Relaxed structures from a DFT study of F at the (11-22)[1-100] symmetric tilt grain boundary in hcp Ru

They can include metastable forms and reference structures, such as a clean host or a free molecule. Learned potentials proposed many of the starting structures, and made any amorphous part.

A periodic cell (FRu175), relaxed in r2SCAN with the first 24 atoms held:
176
Lattice="9.3673 5.0477 0 0 10.0955 0 0 0 25.3809" pbc="T T T"
Ru 0.763 2.331 0
Ru 1.579 4.855 0
Ru 6.263 4.855 0
Ru 0.763 7.378 0
Ru 5.446 7.378 0
Ru 1.579 9.902 0
Ru 6.263 9.902 0
Ru 5.446 12.426 0
Ru 3.11 3.063 1.249
Ru 3.916 5.587 1.249
Ru 8.599 5.587 1.249
Ru 3.11 8.111 1.249
Ru 7.793 8.111 1.249
Ru 3.916 10.635 1.249
Ru 8.599 10.635 1.249
Ru 7.793 13.159 1.249
Ru 3.11 3.063 24.132
Ru 3.916 5.587 24.132
Ru 8.599 5.587 24.132
Ru 3.11 8.111 24.132
Ru 7.793 8.111 24.132
Ru 3.916 10.635 24.132
Ru 8.599 10.635 24.132
Ru 7.793 13.159 24.132
Ru 1.581 1.25 2.321
Ru 0.765 3.771 2.326
Ru 5.448 3.772 2.325
Ru 1.581 6.297 2.324
Ru 6.264 6.297 2.326
Ru 0.764 8.82 2.324
Ru 5.446 8.817 2.325
Ru 6.265 11.342 2.32
Ru 3.121 4.496 3.505
Ru 7.804 4.495 3.506
Ru 3.91 7.022 3.503
Ru 8.592 7.019 3.503
Ru 3.124 9.546 3.509
Ru 7.805 9.542 3.506
Ru 3.911 12.062 3.507
Ru 8.595 12.065 3.505
Ru 1.566 2.688 4.625
Ru 0.787 5.215 4.623
Ru 5.47 5.205 4.631
Ru 1.566 7.741 4.622
Ru 6.247 7.737 4.617
Ru 0.785 10.262 4.619
Ru 5.47 10.266 4.618
Ru 6.251 12.784 4.625
Ru 3.908 3.426 5.788
Ru 3.13 5.953 5.789
Ru 7.814 5.955 5.783
Ru 3.912 8.48 5.803
Ru 8.599 8.477 5.783
Ru 3.124 11.003 5.779
Ru 7.812 11.002 5.783
Ru 8.599 13.521 5.781
Ru 0.789 1.616 6.902
Ru 1.577 4.134 6.904
Ru 6.255 4.131 6.909
Ru 0.785 6.645 6.91
Ru 5.474 6.658 6.901
Ru 1.567 9.186 6.898
Ru 6.257 9.182 6.893
Ru 5.467 11.703 6.913
Ru 3.15 2.364 8.101
Ru 3.912 4.868 8.073
Ru 8.617 4.882 8.067
Ru 3.132 7.404 8.066
Ru 7.817 7.396 8.061
Ru 3.912 9.93 8.067
Ru 8.58 9.922 8.078
Ru 7.822 12.452 8.067
Ru 0.801 3.062 9.181
Ru 5.462 3.08 9.15
Ru 1.585 5.593 9.184
Ru 6.257 5.587 9.179
Ru 0.793 8.123 9.178
Ru 5.465 8.106 9.166
Ru 1.597 10.641 9.18
Ru 6.264 10.623 9.161
Ru 3.091 3.816 10.339
Ru 3.926 6.318 10.366
Ru 8.61 6.325 10.359
Ru 3.131 8.83 10.393
Ru 7.798 8.84 10.364
Ru 8.619 11.38 10.368
Ru 7.812 13.905 10.356
F 4.324 11.43 11.195
Ru 1.549 1.971 11.447
Ru 0.775 4.511 11.44
Ru 5.442 4.492 11.43
Ru 1.586 7.043 11.441
Ru 6.279 7.026 11.432
Ru 5.506 9.451 11.407
Ru 0.771 9.561 11.424
Ru 6.364 12.094 11.391
Ru 3.102 5.247 12.693
Ru 7.789 5.23 12.697
Ru 8.629 7.749 12.677
Ru 3.919 7.766 12.689
Ru 7.786 10.269 12.703
Ru 8.587 12.797 12.672
Ru 3.852 2.754 12.765
Ru 3.043 10.257 12.756
Ru 0.757 4.516 13.941
Ru 5.448 4.516 13.934
Ru 1.563 7.03 13.937
Ru 6.252 7.042 13.935
Ru 0.767 9.555 13.935
Ru 5.424 9.561 13.926
Ru 6.237 12.078 13.92
Ru 1.558 1.999 13.959
Ru 3.095 3.796 15.023
Ru 3.915 6.326 15.022
Ru 8.593 6.314 15.016
Ru 7.786 8.842 15.008
Ru 3.094 8.852 15.018
Ru 3.913 11.375 15.035
Ru 8.593 11.373 15.015
Ru 7.773 13.897 15.015
Ru 0.762 3.082 16.2
Ru 5.455 3.081 16.194
Ru 1.556 5.605 16.198
Ru 6.242 5.6 16.193
Ru 0.766 8.127 16.194
Ru 5.452 8.125 16.193
Ru 1.554 10.649 16.199
Ru 6.24 10.65 16.189
Ru 3.116 2.359 17.319
Ru 3.898 4.881 17.318
Ru 8.578 4.88 17.314
Ru 3.115 7.401 17.317
Ru 7.798 7.407 17.315
Ru 3.896 9.929 17.318
Ru 8.579 9.932 17.316
Ru 7.798 12.451 17.312
Ru 0.772 1.62 18.475
Ru 1.556 4.147 18.478
Ru 6.24 4.146 18.474
Ru 0.772 6.669 18.476
Ru 5.457 6.672 18.473
Ru 1.555 9.19 18.475
Ru 6.24 9.192 18.473
Ru 5.456 11.716 18.473
Ru 3.9 3.433 19.599
Ru 3.117 5.957 19.599
Ru 7.801 5.955 19.596
Ru 3.899 8.479 19.598
Ru 8.584 8.48 19.598
Ru 3.117 11.001 19.597
Ru 7.799 11.003 19.596
Ru 8.583 13.527 19.597
Ru 1.558 2.693 20.759
Ru 0.777 5.217 20.758
Ru 5.461 5.217 20.759
Ru 1.558 7.741 20.76
Ru 6.242 7.741 20.758
Ru 0.777 10.265 20.758
Ru 5.461 10.264 20.758
Ru 6.241 12.788 20.759
Ru 3.116 4.497 21.875
Ru 7.8 4.498 21.875
Ru 3.905 7.021 21.877
Ru 8.588 7.022 21.875
Ru 3.116 9.545 21.876
Ru 7.8 9.546 21.875
Ru 3.905 12.068 21.877
Ru 8.588 12.069 21.876
Ru 1.578 1.251 23.058
Ru 0.761 3.773 23.056
Ru 5.445 3.773 23.056
Ru 1.579 6.298 23.057
Ru 6.261 6.298 23.058
Ru 0.761 8.821 23.057
Ru 5.444 8.82 23.055
Ru 6.262 11.346 23.057

A periodic cell (FRu175), relaxed in r2SCAN with the first 24 atoms held:
176
Lattice="9.3673 5.0477 0 0 10.0955 0 0 0 25.3809" pbc="T T T"
Ru 0.763 2.331 0
Ru 1.579 4.855 0
Ru 6.263 4.855 0
Ru 0.763 7.378 0
Ru 5.446 7.378 0
Ru 1.579 9.902 0
Ru 6.263 9.902 0
Ru 5.446 12.426 0
Ru 3.11 3.063 1.249
Ru 3.916 5.587 1.249
Ru 8.599 5.587 1.249
Ru 3.11 8.111 1.249
Ru 7.793 8.111 1.249
Ru 3.916 10.635 1.249
Ru 8.599 10.635 1.249
Ru 7.793 13.159 1.249
Ru 3.11 3.063 24.132
Ru 3.916 5.587 24.132
Ru 8.599 5.587 24.132
Ru 3.11 8.111 24.132
Ru 7.793 8.111 24.132
Ru 3.916 10.635 24.132
Ru 8.599 10.635 24.132
Ru 7.793 13.159 24.132
Ru 1.579 1.249 2.322
Ru 0.763 3.771 2.325
Ru 5.446 3.771 2.325
Ru 1.579 6.297 2.321
Ru 6.264 6.296 2.321
Ru 0.762 8.818 2.324
Ru 5.447 8.819 2.325
Ru 6.264 11.345 2.323
Ru 3.119 4.497 3.505
Ru 7.804 4.496 3.507
Ru 3.907 7.018 3.504
Ru 8.591 7.018 3.505
Ru 3.119 9.544 3.506
Ru 7.803 9.543 3.506
Ru 3.908 12.066 3.503
Ru 8.59 12.067 3.504
Ru 1.562 2.691 4.621
Ru 0.782 5.216 4.621
Ru 5.466 5.217 4.624
Ru 1.561 7.741 4.623
Ru 6.245 7.74 4.625
Ru 0.782 10.264 4.623
Ru 5.466 10.263 4.626
Ru 6.245 12.787 4.622
Ru 3.907 3.426 5.782
Ru 3.122 5.954 5.781
Ru 7.805 5.954 5.785
Ru 3.907 8.476 5.78
Ru 8.588 8.477 5.784
Ru 3.126 11.002 5.779
Ru 7.806 11.003 5.784
Ru 8.592 13.525 5.784
Ru 0.779 1.614 6.902
Ru 1.561 4.141 6.901
Ru 6.247 4.14 6.909
Ru 0.78 6.665 6.905
Ru 5.466 6.658 6.91
Ru 1.565 9.186 6.902
Ru 6.246 9.188 6.906
Ru 5.466 11.715 6.906
Ru 3.123 2.36 8.061
Ru 3.908 4.873 8.065
Ru 8.587 4.875 8.069
Ru 3.129 7.403 8.066
Ru 7.81 7.402 8.072
Ru 3.903 9.934 8.08
Ru 8.591 9.924 8.065
Ru 7.808 12.452 8.067
Ru 0.777 3.078 9.176
Ru 5.463 3.067 9.201
Ru 1.563 5.602 9.176
Ru 6.248 5.594 9.188
Ru 0.778 8.111 9.187
Ru 5.465 8.116 9.188
Ru 1.568 10.646 9.179
Ru 6.257 10.644 9.177
Ru 3.125 3.833 10.305
Ru 3.928 11.345 10.332
Ru 3.931 6.315 10.375
Ru 8.633 6.327 10.373
Ru 3.108 8.835 10.361
Ru 7.797 8.842 10.371
Ru 8.587 11.38 10.379
Ru 7.796 13.898 10.374
Ru 1.57 1.956 11.417
Ru 0.767 4.508 11.428
Ru 1.582 7.033 11.439
Ru 6.264 7.026 11.437
Ru 0.779 9.546 11.442
Ru 5.451 9.56 11.442
Ru 5.457 4.515 11.453
Ru 6.263 12.073 11.452
F 3.128 2.968 12.691
Ru 3.118 5.224 12.691
Ru 7.809 5.235 12.692
Ru 3.912 7.754 12.692
Ru 8.62 7.762 12.692
Ru 3.137 10.26 12.692
Ru 7.803 10.274 12.692
Ru 8.626 12.81 12.692
Ru 5.458 4.514 13.928
Ru 1.584 7.035 13.943
Ru 6.267 7.029 13.945
Ru 0.779 9.547 13.939
Ru 5.452 9.56 13.94
Ru 6.265 12.075 13.932
Ru 1.576 1.96 13.966
Ru 0.768 4.508 13.953
Ru 3.931 6.315 15.006
Ru 8.635 6.326 15.009
Ru 3.108 8.834 15.023
Ru 7.798 8.842 15.013
Ru 8.588 11.379 15.004
Ru 7.797 13.897 15.01
Ru 3.125 3.833 15.078
Ru 3.929 11.343 15.051
Ru 0.777 3.078 16.206
Ru 5.463 3.068 16.182
Ru 1.563 5.602 16.205
Ru 6.249 5.594 16.192
Ru 0.778 8.111 16.195
Ru 5.464 8.116 16.195
Ru 1.569 10.647 16.203
Ru 6.257 10.643 16.205
Ru 3.123 2.36 17.32
Ru 3.91 4.874 17.317
Ru 8.589 4.876 17.312
Ru 3.129 7.403 17.315
Ru 7.81 7.403 17.31
Ru 3.904 9.935 17.301
Ru 8.593 9.925 17.316
Ru 7.809 12.453 17.314
Ru 0.78 1.616 18.48
Ru 1.562 4.143 18.481
Ru 6.248 4.141 18.473
Ru 0.781 6.666 18.477
Ru 5.466 6.659 18.472
Ru 1.565 9.188 18.48
Ru 6.247 9.189 18.476
Ru 5.467 11.716 18.477
Ru 3.908 3.427 19.599
Ru 3.123 5.953 19.601
Ru 7.806 5.953 19.596
Ru 3.908 8.476 19.6
Ru 8.588 8.476 19.597
Ru 3.127 11.002 19.603
Ru 7.807 11.002 19.598
Ru 8.593 13.525 19.596
Ru 1.564 2.69 20.761
Ru 0.781 5.215 20.761
Ru 5.466 5.216 20.758
Ru 1.563 7.741 20.76
Ru 6.247 7.74 20.759
Ru 0.782 10.263 20.759
Ru 5.466 10.261 20.756
Ru 6.247 12.786 20.76
Ru 3.12 4.498 21.877
Ru 7.804 4.497 21.874
Ru 3.909 7.019 21.877
Ru 8.593 7.019 21.876
Ru 3.122 9.544 21.875
Ru 7.804 9.544 21.875
Ru 3.91 12.066 21.877
Ru 8.592 12.068 21.877
Ru 1.581 1.25 23.057
Ru 0.763 3.773 23.056
Ru 5.446 3.772 23.056
Ru 1.58 6.298 23.059
Ru 6.264 6.298 23.058
Ru 0.763 8.82 23.057
Ru 5.447 8.82 23.057
Ru 6.263 11.347 23.057

A periodic cell (FRu175), relaxed in r2SCAN with the first 24 atoms held:
176
Lattice="9.3673 5.0477 0 0 10.0955 0 0 0 25.3809" pbc="T T T"
Ru 0.763 2.331 0
Ru 1.579 4.855 0
Ru 6.263 4.855 0
Ru 0.763 7.378 0
Ru 5.446 7.378 0
Ru 1.579 9.902 0
Ru 6.263 9.902 0
Ru 5.446 12.426 0
Ru 3.11 3.063 1.249
Ru 3.916 5.587 1.249
Ru 8.599 5.587 1.249
Ru 3.11 8.111 1.249
Ru 7.793 8.111 1.249
Ru 3.916 10.635 1.249
Ru 8.599 10.635 1.249
Ru 7.793 13.159 1.249
Ru 3.11 3.063 24.132
Ru 3.916 5.587 24.132
Ru 8.599 5.587 24.132
Ru 3.11 8.111 24.132
Ru 7.793 8.111 24.132
Ru 3.916 10.635 24.132
Ru 8.599 10.635 24.132
Ru 7.793 13.159 24.132
Ru 1.577 1.251 2.327
Ru 0.761 3.769 2.325
Ru 5.45 3.772 2.327
Ru 1.581 6.296 2.321
Ru 6.262 6.298 2.324
Ru 0.763 8.819 2.315
Ru 5.443 8.819 2.328
Ru 6.266 11.344 2.322
Ru 3.121 4.495 3.504
Ru 7.809 4.499 3.508
Ru 3.908 7.016 3.507
Ru 8.592 7.024 3.505
Ru 3.119 9.544 3.505
Ru 7.803 9.544 3.509
Ru 3.912 12.065 3.502
Ru 8.59 12.058 3.511
Ru 1.567 2.695 4.609
Ru 0.786 5.217 4.625
Ru 5.466 5.218 4.63
Ru 1.559 7.744 4.624
Ru 6.249 7.739 4.625
Ru 5.468 10.262 4.621
Ru 6.248 12.788 4.627
Ru 0.784 10.272 4.655
Ru 3.906 3.43 5.776
Ru 3.112 5.94 5.784
Ru 7.803 5.947 5.777
Ru 3.914 8.461 5.786
Ru 8.592 8.47 5.797
Ru 3.12 11 5.78
Ru 7.803 10.999 5.789
Ru 8.587 13.521 5.789
Ru 0.82 1.589 6.875
Ru 6.251 4.139 6.911
Ru 1.584 4.172 6.905
Ru 0.783 6.664 6.913
Ru 5.493 6.669 6.925
Ru 1.566 9.176 6.907
Ru 6.236 9.197 6.902
Ru 5.441 11.711 6.913
Ru 3.173 2.336 8.059
Ru 3.904 4.869 8.07
Ru 8.594 4.883 8.085
Ru 3.122 7.401 8.066
Ru 7.755 7.408 8.087
Ru 3.9 9.91 8.07
Ru 8.594 9.959 8.076
Ru 7.808 12.435 8.072
F 0.467 2.953 8.617
Ru 5.47 3.07 9.188
Ru 1.568 5.624 9.168
Ru 6.246 5.588 9.189
Ru 0.775 8.119 9.188
Ru 5.462 8.113 9.187
Ru 1.578 10.616 9.22
Ru 6.242 10.64 9.184
Ru 3.098 3.796 10.351
Ru 3.912 6.326 10.368
Ru 8.586 6.277 10.412
Ru 3.091 8.845 10.377
Ru 7.743 8.854 10.407
Ru 3.913 11.377 10.367
Ru 8.616 11.362 10.37
Ru 7.785 13.883 10.375
Ru 1.541 2.022 11.376
Ru 0.77 4.441 11.412
Ru 5.411 4.493 11.43
Ru 1.567 7.013 11.446
Ru 6.237 7.014 11.45
Ru 5.459 9.547 11.43
Ru 6.256 12.069 11.445
Ru 0.766 9.555 11.452
Ru 3.927 2.711 12.711
Ru 3.112 5.237 12.7
Ru 7.779 5.235 12.691
Ru 3.915 7.775 12.694
Ru 8.601 7.755 12.686
Ru 3.088 10.299 12.682
Ru 7.779 10.288 12.707
Ru 8.599 12.804 12.7
Ru 1.57 1.988 13.904
Ru 0.766 4.514 13.906
Ru 5.453 4.508 13.935
Ru 1.575 7.036 13.937
Ru 6.252 7.035 13.94
Ru 0.768 9.558 13.944
Ru 5.445 9.558 13.934
Ru 6.258 12.083 13.942
Ru 3.1 3.797 15.012
Ru 3.919 6.32 15.017
Ru 8.596 6.325 15.02
Ru 3.101 8.847 15.014
Ru 7.786 8.847 15.015
Ru 3.917 11.371 15.011
Ru 8.605 11.37 15.016
Ru 7.788 13.892 15.017
Ru 0.776 3.074 16.174
Ru 5.456 3.078 16.194
Ru 1.561 5.599 16.189
Ru 6.248 5.599 16.194
Ru 0.775 8.124 16.194
Ru 5.457 8.126 16.194
Ru 6.244 10.648 16.195
Ru 1.564 10.651 16.195
Ru 3.12 2.356 17.31
Ru 3.9 4.88 17.311
Ru 8.585 4.88 17.312
Ru 3.12 7.405 17.311
Ru 7.805 7.404 17.312
Ru 3.901 9.928 17.313
Ru 8.586 9.927 17.312
Ru 7.803 12.45 17.314
Ru 0.777 1.619 18.47
Ru 1.559 4.142 18.468
Ru 6.244 4.143 18.474
Ru 0.778 6.665 18.472
Ru 5.461 6.667 18.473
Ru 1.56 9.191 18.471
Ru 6.244 9.189 18.473
Ru 5.461 11.714 18.473
Ru 3.903 3.43 19.595
Ru 3.12 5.954 19.594
Ru 7.805 5.955 19.596
Ru 3.903 8.477 19.596
Ru 8.588 8.478 19.595
Ru 3.12 11.003 19.595
Ru 7.804 11.002 19.594
Ru 8.588 13.525 19.596
Ru 1.56 2.693 20.756
Ru 0.78 5.217 20.755
Ru 5.463 5.216 20.756
Ru 1.56 7.74 20.757
Ru 6.244 7.74 20.758
Ru 0.78 10.264 20.754
Ru 5.464 10.263 20.756
Ru 6.244 12.788 20.757
Ru 3.118 4.497 21.874
Ru 7.802 4.497 21.874
Ru 3.907 7.019 21.875
Ru 8.591 7.02 21.875
Ru 3.118 9.544 21.875
Ru 7.802 9.544 21.874
Ru 3.906 12.068 21.875
Ru 8.591 12.067 21.874
Ru 1.579 1.251 23.055
Ru 0.762 3.773 23.055
Ru 5.446 3.772 23.056
Ru 1.579 6.298 23.055
Ru 6.263 6.298 23.056
Ru 0.762 8.82 23.055
Ru 5.445 8.82 23.055
Ru 6.263 11.346 23.057

A periodic cell (FRu176), relaxed in r2SCAN with the first 24 atoms held:
177
Lattice="9.3673 5.0477 0 0 10.0955 0 0 0 25.3809" pbc="T T T"
Ru 0.763 2.331 0
Ru 1.579 4.855 0
Ru 6.263 4.855 0
Ru 0.763 7.378 0
Ru 5.446 7.378 0
Ru 1.579 9.902 0
Ru 6.263 9.902 0
Ru 5.446 12.426 0
Ru 3.11 3.063 1.249
Ru 3.916 5.587 1.249
Ru 8.599 5.587 1.249
Ru 3.11 8.111 1.249
Ru 7.793 8.111 1.249
Ru 3.916 10.635 1.249
Ru 8.599 10.635 1.249
Ru 7.793 13.159 1.249
Ru 3.11 3.063 24.132
Ru 3.916 5.587 24.132
Ru 8.599 5.587 24.132
Ru 3.11 8.111 24.132
Ru 7.793 8.111 24.132
Ru 3.916 10.635 24.132
Ru 8.599 10.635 24.132
Ru 7.793 13.159 24.132
Ru 1.58 1.248 2.317
Ru 0.763 3.771 2.32
Ru 5.446 3.771 2.321
Ru 1.58 6.296 2.317
Ru 6.263 6.297 2.318
Ru 0.762 8.818 2.318
Ru 5.446 8.819 2.319
Ru 6.263 11.344 2.318
Ru 3.119 4.496 3.5
Ru 7.801 4.496 3.498
Ru 3.907 7.018 3.497
Ru 8.591 7.018 3.498
Ru 3.12 9.544 3.499
Ru 7.803 9.544 3.5
Ru 3.907 12.066 3.498
Ru 8.59 12.066 3.496
Ru 1.561 2.69 4.615
Ru 0.782 5.217 4.613
Ru 5.465 5.217 4.615
Ru 1.561 7.741 4.613
Ru 6.244 7.74 4.614
Ru 0.781 10.265 4.612
Ru 5.466 10.264 4.616
Ru 6.245 12.786 4.614
Ru 3.907 3.427 5.772
Ru 3.123 5.953 5.771
Ru 7.806 5.955 5.772
Ru 3.907 8.478 5.772
Ru 8.59 8.477 5.772
Ru 3.122 11.002 5.77
Ru 7.805 11.001 5.772
Ru 8.59 13.526 5.767
Ru 0.782 1.615 6.893
Ru 1.563 4.143 6.889
Ru 6.249 4.139 6.893
Ru 0.779 6.664 6.892
Ru 5.465 6.667 6.892
Ru 1.564 9.18 6.879
Ru 6.247 9.189 6.894
Ru 5.466 11.712 6.896
Ru 3.908 4.885 8.043
Ru 8.585 4.876 8.045
Ru 8.588 9.925 8.047
Ru 7.812 12.452 8.049
Ru 3.126 2.36 8.057
Ru 3.126 7.409 8.052
Ru 7.803 7.404 8.05
Ru 3.899 9.927 8.052
Ru 0.777 3.083 9.16
Ru 5.461 3.077 9.174
Ru 1.57 5.603 9.164
Ru 6.251 5.604 9.157
Ru 0.789 8.123 9.166
Ru 5.458 8.129 9.173
Ru 1.561 10.641 9.165
Ru 6.253 10.652 9.173
Ru 3.143 3.818 10.286
Ru 8.598 6.314 10.336
Ru 3.927 11.366 10.348
Ru 8.618 11.378 10.339
Ru 7.799 13.89 10.35
Ru 3.937 6.322 10.351
Ru 3.112 8.841 10.36
Ru 7.792 8.856 10.358
Ru 1.464 1.864 11.349
Ru 5.499 4.534 11.413
Ru 0.703 4.568 11.388
Ru 1.58 7.032 11.441
Ru 6.269 7.041 11.433
Ru 0.75 9.525 11.428
Ru 5.455 9.562 11.437
Ru 6.284 12.071 11.416
Ru 4.19 2.691 12.693
F 2.186 3.25 12.687
Ru 7.795 5.234 12.691
Ru 3.236 5.336 12.693
Ru 3.934 7.787 12.692
Ru 8.594 7.762 12.692
Ru 3.125 10.316 12.692
Ru 7.784 10.284 12.691
Ru 8.601 12.796 12.692
Ru 1.581 7.034 13.941
Ru 6.271 7.043 13.948
Ru 5.454 9.562 13.944
Ru 1.469 1.868 14.034
Ru 5.499 4.535 13.969
Ru 0.704 4.566 13.993
Ru 0.751 9.527 13.953
Ru 6.287 12.073 13.965
Ru 3.938 6.322 15.031
Ru 8.599 6.313 15.045
Ru 3.111 8.841 15.024
Ru 7.792 8.854 15.026
Ru 3.929 11.366 15.034
Ru 8.62 11.377 15.043
Ru 7.8 13.889 15.034
Ru 3.143 3.818 15.096
Ru 0.776 3.083 16.223
Ru 5.461 3.076 16.209
Ru 1.57 5.603 16.218
Ru 6.252 5.605 16.224
Ru 0.788 8.123 16.217
Ru 5.458 8.128 16.21
Ru 1.561 10.642 16.216
Ru 6.254 10.651 16.209
Ru 3.125 2.36 17.324
Ru 3.909 4.887 17.338
Ru 8.587 4.877 17.336
Ru 3.126 7.409 17.329
Ru 7.803 7.405 17.331
Ru 3.901 9.928 17.328
Ru 8.589 9.927 17.334
Ru 7.812 12.452 17.332
Ru 0.783 1.617 18.49
Ru 1.564 4.144 18.493
Ru 6.25 4.141 18.488
Ru 0.78 6.665 18.49
Ru 5.464 6.668 18.491
Ru 1.565 9.182 18.503
Ru 6.248 9.191 18.488
Ru 5.466 11.713 18.487
Ru 3.908 3.427 19.609
Ru 3.123 5.953 19.611
Ru 7.807 5.954 19.609
Ru 3.908 8.478 19.609
Ru 8.591 8.477 19.609
Ru 3.123 11.001 19.611
Ru 7.806 11.001 19.61
Ru 8.592 13.526 19.613
Ru 1.563 2.69 20.768
Ru 0.781 5.216 20.769
Ru 5.465 5.216 20.767
Ru 1.562 7.741 20.769
Ru 6.246 7.739 20.768
Ru 0.781 10.264 20.771
Ru 5.466 10.263 20.765
Ru 6.246 12.787 20.768
Ru 3.12 4.497 21.881
Ru 7.802 4.497 21.883
Ru 3.909 7.019 21.883
Ru 8.592 7.019 21.883
Ru 3.121 9.545 21.883
Ru 7.803 9.545 21.881
Ru 3.909 12.067 21.883
Ru 8.592 12.068 21.885
Ru 1.58 1.25 23.062
Ru 0.764 3.773 23.061
Ru 5.446 3.772 23.061
Ru 1.58 6.299 23.063
Ru 6.263 6.299 23.062
Ru 0.762 8.819 23.062
Ru 5.446 8.82 23.061
Ru 6.264 11.346 23.062

A periodic cell (FRu176), relaxed in r2SCAN with the first 24 atoms held:
177
Lattice="9.3673 5.0477 0 0 10.0955 0 0 0 25.3809" pbc="T T T"
Ru 0.763 2.331 0
Ru 1.579 4.855 0
Ru 6.263 4.855 0
Ru 0.763 7.378 0
Ru 5.446 7.378 0
Ru 1.579 9.902 0
Ru 6.263 9.902 0
Ru 5.446 12.426 0
Ru 3.11 3.063 1.249
Ru 3.916 5.587 1.249
Ru 8.599 5.587 1.249
Ru 3.11 8.111 1.249
Ru 7.793 8.111 1.249
Ru 3.916 10.635 1.249
Ru 8.599 10.635 1.249
Ru 7.793 13.159 1.249
Ru 3.11 3.063 24.132
Ru 3.916 5.587 24.132
Ru 8.599 5.587 24.132
Ru 3.11 8.111 24.132
Ru 7.793 8.111 24.132
Ru 3.916 10.635 24.132
Ru 8.599 10.635 24.132
Ru 7.793 13.159 24.132
Ru 1.582 1.246 2.318
Ru 0.765 3.77 2.319
Ru 5.448 3.768 2.32
Ru 1.582 6.293 2.316
Ru 6.265 6.293 2.317
Ru 0.764 8.818 2.319
Ru 5.448 8.818 2.318
Ru 6.264 11.342 2.314
Ru 3.123 4.492 3.498
Ru 7.804 4.489 3.496
Ru 3.912 7.015 3.495
Ru 8.596 7.016 3.494
Ru 3.122 9.538 3.5
Ru 7.805 9.54 3.498
Ru 3.91 12.06 3.498
Ru 8.595 12.061 3.496
Ru 1.569 2.685 4.613
Ru 0.79 5.216 4.612
Ru 5.47 5.211 4.614
Ru 1.567 7.734 4.614
Ru 6.25 7.734 4.609
Ru 0.787 10.255 4.616
Ru 5.471 10.259 4.614
Ru 6.25 12.78 4.615
Ru 3.914 3.42 5.77
Ru 3.125 5.949 5.766
Ru 7.813 5.944 5.762
Ru 3.913 8.472 5.77
Ru 8.605 8.47 5.757
Ru 3.129 10.993 5.777
Ru 7.813 10.993 5.774
Ru 8.597 13.512 5.755
Ru 0.795 1.611 6.893
Ru 1.573 4.122 6.898
Ru 6.256 4.128 6.888
Ru 0.791 6.65 6.894
Ru 5.467 6.658 6.888
Ru 1.572 9.175 6.896
Ru 6.245 9.19 6.886
Ru 5.476 11.709 6.899
Ru 3.907 4.866 8.032
Ru 8.592 4.859 8.046
Ru 7.801 7.416 7.996
Ru 3.137 2.342 8.052
Ru 3.142 7.391 8.053
Ru 3.923 9.915 8.059
Ru 8.602 9.916 8.054
Ru 7.829 12.439 8.053
Ru 0.796 3.061 9.174
Ru 5.487 3.068 9.17
Ru 1.578 5.575 9.176
Ru 6.269 5.58 9.163
Ru 0.799 8.094 9.169
Ru 5.483 8.116 9.168
Ru 1.581 10.627 9.189
Ru 6.287 10.623 9.175
Ru 8.498 6.298 10.105
Ru 3.155 3.831 10.324
Ru 3.95 6.322 10.359
Ru 3.127 8.823 10.352
Ru 7.8 8.829 10.369
Ru 8.622 11.341 10.368
Ru 3.964 11.368 10.355
Ru 7.813 13.862 10.376
Ru 1.834 2.053 11.398
Ru 5.463 4.498 11.434
Ru 1.614 6.981 11.429
Ru 6.267 7.015 11.438
Ru 0.899 9.38 11.443
Ru 5.475 9.539 11.436
Ru 6.272 12.072 11.438
Ru 0.795 4.479 11.462
F 0.015 1.254 11.958
Ru 3.956 2.706 12.699
Ru 3.125 5.231 12.71
Ru 3.93 7.759 12.704
Ru 3.113 10.276 12.725
Ru 7.777 10.321 12.7
Ru 8.605 12.808 12.706
Ru 7.641 5.169 12.806
Ru 8.452 7.912 12.892
Ru 1.575 7.042 13.945
Ru 5.434 9.576 13.95
Ru 1.59 2.025 13.97
Ru 0.784 4.538 13.96
Ru 5.446 4.513 13.964
Ru 6.212 7.059 13.982
Ru 0.756 9.539 13.967
Ru 6.26 12.086 13.953
Ru 3.09 3.816 15.045
Ru 3.902 6.32 15.036
Ru 8.583 6.335 15.045
Ru 3.097 8.852 15.031
Ru 3.913 11.383 15.031
Ru 8.6 11.377 15.045
Ru 7.752 8.866 15.089
Ru 7.781 13.896 15.05
Ru 0.77 3.094 16.215
Ru 5.447 3.09 16.215
Ru 1.558 5.61 16.219
Ru 6.239 5.613 16.218
Ru 0.771 8.131 16.212
Ru 5.439 8.139 16.222
Ru 1.552 10.664 16.208
Ru 6.234 10.665 16.219
Ru 3.112 2.367 17.331
Ru 3.893 4.888 17.334
Ru 8.579 4.888 17.338
Ru 3.112 7.415 17.336
Ru 7.797 7.416 17.339
Ru 3.892 9.94 17.331
Ru 8.582 9.939 17.346
Ru 7.798 12.455 17.339
Ru 0.77 1.627 18.488
Ru 6.237 4.148 18.493
Ru 1.556 4.154 18.493
Ru 0.773 6.682 18.493
Ru 5.454 6.674 18.489
Ru 1.555 9.199 18.49
Ru 6.238 9.203 18.495
Ru 5.453 11.723 18.493
Ru 3.898 3.436 19.611
Ru 3.117 5.963 19.61
Ru 7.798 5.957 19.612
Ru 3.9 8.486 19.611
Ru 8.582 8.486 19.613
Ru 3.113 11.009 19.608
Ru 7.799 11.011 19.614
Ru 8.583 13.533 19.611
Ru 1.557 2.697 20.77
Ru 0.777 5.221 20.771
Ru 5.459 5.221 20.77
Ru 1.558 7.746 20.77
Ru 6.241 7.744 20.769
Ru 0.776 10.269 20.768
Ru 5.459 10.269 20.77
Ru 6.24 12.794 20.771
Ru 3.115 4.501 21.883
Ru 7.799 4.501 21.884
Ru 3.905 7.024 21.883
Ru 8.588 7.023 21.883
Ru 3.115 9.549 21.883
Ru 7.798 9.548 21.883
Ru 3.904 12.072 21.882
Ru 8.588 12.071 21.886
Ru 1.578 1.253 23.062
Ru 0.76 3.775 23.061
Ru 5.444 3.775 23.063
Ru 1.578 6.301 23.063
Ru 6.262 6.301 23.063
Ru 0.761 8.822 23.061
Ru 5.444 8.822 23.06
Ru 6.262 11.348 23.063
